Relaxed structures from a DFT study of interstitial H in amorphous Ga-Zn oxide (Ga:Zn = 2:1)

They can include metastable forms and reference structures, such as a clean host or a free molecule. Learned potentials proposed many of the starting structures, and made any amorphous part.

A periodic cell (Ga48HO96Zn24, charge -1), relaxed in r2SCAN:
169
Lattice="12.9388 0 0 0 12.9388 0 0 0 12.9388" pbc="T T T"
Zn 0.529 2.981 0.043
O 1.309 8.812 0.149
O 10.048 12.377 0.096
O 7.478 1.193 0.206
O 3.863 5.405 0.172
Ga 5.461 4.444 0.291
O 4.329 8.338 0.331
O 9 4.804 0.43
Zn 3.983 12.889 0.592
Ga 9.17 0.914 0.832
O 6.922 9.048 0.835
Ga 5.27 9.843 0.919
O 11.788 10.166 1.077
O 6.167 5.903 1.18
Ga 5.948 1.17 1.334
O 10.48 2.153 1.291
O 5.302 2.946 1.288
Ga 10.088 6.107 1.259
Ga 1.025 7.379 1.263
H 7.683 11.519 1.264
Ga 4.461 6.84 1.388
O 2.034 12.515 1.391
O 9.746 7.86 1.688
Ga 10.687 11.649 1.681
O 0.521 2.574 1.907
O 7.093 11.471 2.024
O 12.246 12.655 2.114
Ga 11.935 1.56 2.22
O 2.611 7.117 2.155
Zn 8.251 9.058 2.186
O 12.519 7.52 2.342
Ga 11.218 8.864 2.314
O 9.371 0.105 2.542
O 10.876 5.044 2.481
O 4.795 9.892 2.68
O 9.759 10.337 2.65
Ga 0.969 12.033 2.848
O 2.98 4.163 2.864
Zn 6.636 5.476 3.025
O 6.839 1.226 3.109
Zn 4.538 3.187 3.116
Ga 1.253 3.621 3.213
O 1.165 10.16 3.194
O 4.835 6.572 3.297
Zn 3.056 10.074 3.284
Ga 2.706 5.893 3.538
Ga 7.698 12.515 3.481
O 0.897 5.331 3.702
O 8.334 6.073 3.683
Ga 9.69 4.818 3.855
Zn 9.743 1.482 4.016
O 11.644 1.804 4.031
O 6.032 3.981 4.042
O 7.528 9.024 4.012
Zn 12.333 6.447 4.071
O 11.486 9.2 4.189
Ga 5.943 9.94 4.17
O 3.153 11.775 4.251
Zn 4.748 12.777 4.262
O 8.996 3.204 4.438
O 6.298 11.694 4.548
O 4.675 1.71 4.643
Ga 6.582 2.362 4.616
Zn 9.784 10.06 4.551
O 0.734 12.732 4.566
Ga 0.318 9.331 4.682
O 1.315 2.782 4.853
O 8.678 0.208 5.01
Ga 4.8 7.149 5.049
Zn 7.877 7.403 5.011
O 10.857 5.656 5.095
Ga 0.102 1.387 5.158
O 4.693 8.995 5.233
O 3.164 6.3 5.321
O 0.658 7.63 5.305
Ga 2.114 11.85 5.8
O 6.28 6.74 6.018
O 0.891 10.441 6.053
O 9.087 10.625 6.157
Zn 3.717 1.747 6.311
O 7.076 2.26 6.388
Zn 8.834 3.179 6.401
Ga 9.904 6.136 6.536
Ga 1.827 6.739 6.543
O 9.243 7.864 6.467
Ga 1.124 3.588 6.555
Ga 8.965 12.405 6.626
O 2.149 0.571 6.717
O 8.408 5.051 6.71
O 12.682 2.28 6.8
O 0.573 5.31 7.001
O 3.529 11.146 7.024
O 2.87 3.308 7.084
Zn 4.109 9.331 7.099
Ga 6.814 5.662 7.412
Ga 9.193 9.391 7.511
O 10.554 12.739 7.466
O 2.406 8.225 7.587
Zn 0.867 9.378 7.636
O 4.87 0.927 7.768
O 9.79 2.449 7.84
O 7.548 12.611 7.817
Ga 6.674 1.327 7.911
Ga 11.381 1.474 7.968
O 10.668 5.652 8.134
O 5.666 4.482 8.221
O 2.946 5.819 8.193
O 12.714 7.807 8.343
Ga 4.121 12.275 8.335
O 12.75 0.139 8.432
Ga 3.806 4.239 8.365
Ga 12.463 6.015 8.416
Ga 1.496 0.734 8.456
O 4.855 8.169 8.469
O 7.713 9.748 8.536
O 10.629 10.007 8.499
Ga 11.595 11.654 8.736
O 7.615 6.659 8.795
Ga 3.325 7.378 9.089
O 0.131 10.382 9.133
Zn 6.602 8.265 9.191
Ga 7.232 11.393 9.202
Ga 9.312 6.19 9.377
O 2.635 12.556 9.404
O 1.506 2.264 9.479
Ga 11.756 8.884 9.495
O 5.366 11.459 9.462
O 7.212 2.048 9.57
Zn 9.489 2.913 9.694
O 11.518 2.174 9.759
O 10.302 7.624 9.924
O 4.086 3.304 9.999
Zn 6.059 3.565 9.978
O 12.868 5.337 10.066
Zn 0.035 3.364 10.222
Zn 1.71 10.992 10.154
O 9.071 4.691 10.422
O 10.969 12.213 10.415
O 3.163 9.714 10.484
O 7.902 12.063 10.736
Ga 2.777 2.307 10.842
O 2.852 6.895 10.816
O 6.202 9.182 10.902
Ga 4.81 10.42 10.921
Ga 11.282 0.915 11.184
Zn 7.78 0.993 11.181
O 11.852 9.038 11.348
Zn 9.566 11.323 11.434
O 9.643 1.849 11.557
O 1.865 3.706 11.732
O 6.461 4.394 11.675
O 8.302 7.106 11.729
Ga 10.2 8.068 11.737
Ga 12.369 5.669 11.839
Ga 8.038 5.302 11.901
Ga 2.484 5.454 11.93
O 0.814 11.39 11.852
Zn 2.876 8.511 11.993
O 9.146 9.55 12.002
O 2.791 0.931 12.08
O 11.98 3.898 12.126
Ga 7.487 8.721 12.097
O 12.773 1.174 12.313
O 11.038 6.645 12.606
Ga 12.899 9.94 12.575
O 4.711 11.125 12.646
Ga 1.246 0.02 12.686
Zn 10.229 3.424 12.781
O 0.942 6.034 12.856

A periodic cell (Ga48HO96Zn24, charge -1), relaxed in HSE06:
169
Lattice="12.9388 0 0 0 12.9388 0 0 0 12.9388" pbc="T T T"
Zn 0.521 2.978 0.043
O 1.303 8.794 0.14
O 10.019 12.357 0.121
O 7.492 1.2 0.214
O 3.867 5.396 0.156
Ga 5.468 4.445 0.283
O 4.335 8.327 0.341
O 9.009 4.813 0.402
Zn 3.984 12.886 0.579
O 6.937 9.066 0.829
Ga 9.166 0.895 0.86
Ga 5.276 9.828 0.919
O 11.791 10.158 1.076
O 6.151 5.891 1.195
Ga 10.089 6.109 1.243
Ga 5.964 1.175 1.337
O 10.481 2.132 1.283
O 5.304 2.943 1.272
Ga 1.024 7.365 1.255
H 7.694 11.527 1.283
Ga 4.453 6.823 1.387
O 2.019 12.527 1.394
O 9.754 7.855 1.696
Ga 10.689 11.637 1.685
O 0.503 2.582 1.912
O 7.108 11.482 2.04
O 2.607 7.087 2.14
O 12.237 12.65 2.118
Ga 11.929 1.554 2.226
Zn 8.258 9.052 2.196
O 12.525 7.516 2.336
Ga 11.225 8.857 2.31
O 10.853 5.04 2.465
O 9.372 0.107 2.563
O 4.8 9.899 2.677
O 9.774 10.334 2.663
Ga 0.958 12.038 2.846
O 2.971 4.152 2.872
Zn 6.631 5.465 3.038
O 6.832 1.226 3.127
Zn 4.534 3.179 3.094
Ga 1.245 3.621 3.215
O 1.172 10.173 3.197
O 4.814 6.563 3.3
Zn 3.064 10.099 3.283
Ga 2.71 5.884 3.536
Ga 7.699 12.521 3.496
O 0.902 5.33 3.7
O 8.322 6.069 3.7
Ga 9.693 4.834 3.855
Zn 9.737 1.493 4.031
O 11.645 1.779 4.032
O 6.021 3.962 4.036
O 7.51 9.013 4.006
Zn 12.353 6.461 4.081
O 11.509 9.196 4.181
Ga 5.941 9.939 4.167
O 3.162 11.775 4.269
Zn 4.756 12.773 4.252
O 9.033 3.222 4.455
O 4.661 1.7 4.65
Ga 6.54 2.349 4.635
Zn 9.832 10.07 4.564
O 6.299 11.688 4.55
O 0.745 12.739 4.561
Ga 0.333 9.338 4.678
O 1.299 2.792 4.854
O 8.681 0.205 5.021
Ga 4.793 7.146 5.046
Zn 7.863 7.409 5.019
O 10.854 5.687 5.085
Ga 0.106 1.387 5.155
O 4.701 8.988 5.233
O 3.157 6.305 5.316
O 0.668 7.641 5.309
Ga 2.117 11.849 5.804
O 6.266 6.729 6.016
O 0.893 10.443 6.05
O 9.112 10.632 6.159
Zn 3.706 1.741 6.323
O 7.068 2.255 6.392
Zn 8.818 3.194 6.407
Ga 9.902 6.15 6.526
Ga 1.828 6.738 6.542
O 9.237 7.873 6.472
Ga 1.12 3.587 6.556
Ga 8.965 12.406 6.633
O 2.142 0.562 6.723
O 8.409 5.067 6.722
O 12.686 2.275 6.796
O 0.58 5.311 7.009
O 3.522 11.142 7.035
O 2.864 3.31 7.084
Zn 4.102 9.326 7.094
Ga 6.811 5.67 7.416
Ga 9.193 9.4 7.513
O 10.543 12.745 7.485
O 2.4 8.214 7.593
Zn 0.864 9.375 7.632
O 4.868 0.911 7.765
O 9.8 2.461 7.837
O 7.546 12.613 7.817
Ga 6.665 1.322 7.915
Ga 11.38 1.477 7.961
O 10.668 5.676 8.121
O 5.664 4.49 8.222
O 2.954 5.813 8.188
O 12.711 7.81 8.348
Ga 4.115 12.269 8.342
O 12.743 0.138 8.422
Ga 3.809 4.236 8.359
Ga 12.459 6.023 8.413
Ga 1.488 0.724 8.458
O 4.844 8.175 8.479
O 7.712 9.761 8.528
O 10.63 10.011 8.501
Ga 11.591 11.659 8.746
O 7.611 6.671 8.791
Ga 3.326 7.365 9.084
O 0.13 10.385 9.129
Zn 6.596 8.279 9.188
Ga 7.227 11.399 9.2
Ga 9.309 6.203 9.358
O 2.628 12.551 9.399
O 1.51 2.253 9.477
Ga 11.758 8.891 9.492
O 5.365 11.462 9.469
O 7.182 2.036 9.572
O 11.537 2.179 9.747
Zn 9.518 2.929 9.69
O 10.303 7.628 9.915
O 4.078 3.301 9.991
Zn 6.05 3.564 9.98
O 12.851 5.338 10.061
Zn 0.05 3.369 10.216
Zn 1.709 10.99 10.165
O 9.066 4.706 10.397
O 10.979 12.219 10.427
O 3.171 9.727 10.508
O 7.906 12.069 10.724
Ga 2.774 2.307 10.838
O 2.853 6.886 10.81
O 6.21 9.189 10.907
Ga 4.818 10.423 10.928
Ga 11.293 0.93 11.165
Zn 7.79 0.996 11.18
O 11.856 9.036 11.342
Zn 9.56 11.333 11.44
O 9.654 1.854 11.529
O 1.86 3.705 11.724
O 6.466 4.407 11.671
O 8.303 7.11 11.728
Ga 10.203 8.067 11.72
Ga 12.365 5.664 11.835
Ga 8.047 5.307 11.879
Ga 2.483 5.45 11.926
O 0.817 11.381 11.868
Zn 2.884 8.503 11.994
O 9.154 9.544 11.987
O 2.785 0.93 12.071
O 11.977 3.899 12.127
Ga 7.498 8.727 12.096
O 12.777 1.17 12.303
O 11.041 6.65 12.595
Ga 12.9 9.928 12.575
Ga 1.246 0.018 12.684
O 4.722 11.115 12.654
Zn 10.227 3.411 12.787
O 0.94 6.028 12.843
